Relaxed crystal structures

Mg3Si2Te6 (P-31c), relaxed in r2SCAN:
{"group": "P-31c", "cell": {"a": 7.127, "c": 14.665}, "sites": [["Mg", "4f", "1/3", "2/3", -0.0022], ["Mg", "2c", "1/3", "2/3", 0.25], ["Si", "4e", 0, 0, 0.0797], ["Te", "12i", 0.3391, -0.0026, 0.1251]]}

Ca3Si2Te6 (P-31c), relaxed in r2SCAN:
{"group": "P-31c", "cell": {"a": 7.444, "c": 15.772}, "sites": [["Ca", "4f", "1/3", "2/3", -0.0054], ["Ca", "2c", "1/3", "2/3", 0.25], ["Si", "4e", 0, 0, 0.075], ["Te", "12i", 0.3203, -0.0042, 0.1232]]}

NaCaSiTe3 (C2/m), relaxed in r2SCAN:
{"group": "C2/m", "cell": {"a": 7.524, "b": 12.97, "c": 8.456, "beta": 106.86}, "sites": [["Ca", "4g", 0, 0.3337, 0], ["Na", "4h", 0, 0.1734, 0.5], ["Si", "4i", 0.0461, 0, 0.1443], ["Te", "4i", 0.7623, 0, 0.2452], ["Te", "8j", 0.2368, 0.1602, 0.2364]]}

NaSrSiTe3 (C2/m), relaxed in r2SCAN:
{"group": "C2/m", "cell": {"a": 7.807, "b": 13.335, "c": 8.489, "beta": 107.14}, "sites": [["Sr", "4g", 0, 0.3346, 0], ["Na", "4h", 0, 0.1729, 0.5], ["Si", "4i", 0.0466, 0, 0.1451], ["Te", "4i", 0.777, 0, 0.2512], ["Te", "8j", 0.2322, 0.1551, 0.2437]]}

KSrSiTe3 (C2/m), relaxed in r2SCAN:
{"group": "C2/m", "cell": {"a": 7.876, "b": 13.454, "c": 9.233, "beta": 107.05}, "sites": [["Sr", "4g", 0, 0.3339, 0], ["K", "4h", 0, 0.1781, 0.5], ["Si", "4i", 0.0455, 0, 0.1333], ["Te", "4i", 0.7746, 0, 0.2267], ["Te", "8j", 0.2307, 0.1535, 0.222]]}

KBaSiTe3 (C2/m), relaxed in r2SCAN:
{"group": "C2/m", "cell": {"a": 8.26, "b": 13.859, "c": 9.206, "beta": 107.61}, "sites": [["Ba", "4g", 0, 0.3355, 0], ["K", "4h", 0, 0.1805, 0.5], ["Si", "4i", 0.0467, 0, 0.1351], ["Te", "4i", 0.7927, 0, 0.2333], ["Te", "8j", 0.2254, 0.1486, 0.2274]]}

CsBaSiTe3 (C2/m), relaxed in r2SCAN:
{"group": "C2/m", "cell": {"a": 8.28, "b": 13.998, "c": 9.988, "beta": 107.04}, "sites": [["Ba", "4g", 0, 0.3344, 0], ["Cs", "4h", 0, 0.1824, 0.5], ["Si", "4i", 0.0449, 0, 0.1238], ["Te", "4i", 0.7876, 0, 0.2111], ["Te", "8j", 0.2221, 0.1471, 0.2083]]}

Cs2BaSrSi2Te6 (C2), relaxed in r2SCAN:
{"group": "C2", "cell": {"a": 8.077, "b": 13.774, "c": 10.02, "beta": 106.75}, "sites": [["Ba", "2a", 0, 0.334, 0], ["Sr", "2a", 0, 0.667, 0], ["Cs", "2b", 0, 0.1859, 0.5], ["Cs", "2b", 0, 0.8251, 0.5], ["Si", "4c", 0.0444, 0.0018, 0.1229], ["Te", "4c", 0.7786, 0.0086, 0.2078], ["Te", "4c", 0.2378, 0.1464, 0.2084], ["Te", "4c", 0.2122, 0.8474, 0.2039]]}

KSrSiTe3 (Cmcm), relaxed in r2SCAN:
{"group": "Cmcm", "cell": {"a": 13.423, "b": 7.858, "c": 17.865}, "sites": [["Sr", "8e", 0.3339, 0, 0], ["K", "8g", 0.177, 0.8285, 0.25], ["Si", "8f", 0, 0.0002, 0.0659], ["Te", "8f", 0, 0.6967, 0.1123], ["Te", "16h", 0.154, 0.1544, 0.1099]]}

KSrSiTe3 (Cmce), relaxed in r2SCAN:
{"group": "Cmce", "cell": {"a": 12.83, "b": 15.515, "c": 9.166}, "sites": [["Sr", "8e", 0.25, 0.9749, 0.25], ["K", "8f", 0, 0.1961, 0.3491], ["Si", "8f", 0, 0.0699, 0.9546], ["Te", "8f", 0, 0.0571, 0.6785], ["Te", "16g", 0.1645, 0.144, 0.0376]]}

KSrSiTe3 (P21/c), relaxed in r2SCAN:
{"group": "P2_1/c", "cell": {"a": 10.049, "b": 9.161, "c": 12.827, "beta": 129.48}, "sites": [["Sr", "4e", 0.9501, 0.2385, 0.2307], ["K", "4e", 0.3921, 0.3489, 0.2035], ["Si", "4e", 0.1398, 0.9545, 0.0685], ["Te", "4e", 0.1139, 0.6785, 0.0493], ["Te", "4e", 0.289, 0.0294, 0.3087], ["Te", "4e", 0.2875, 0.0455, 0.9791]]}
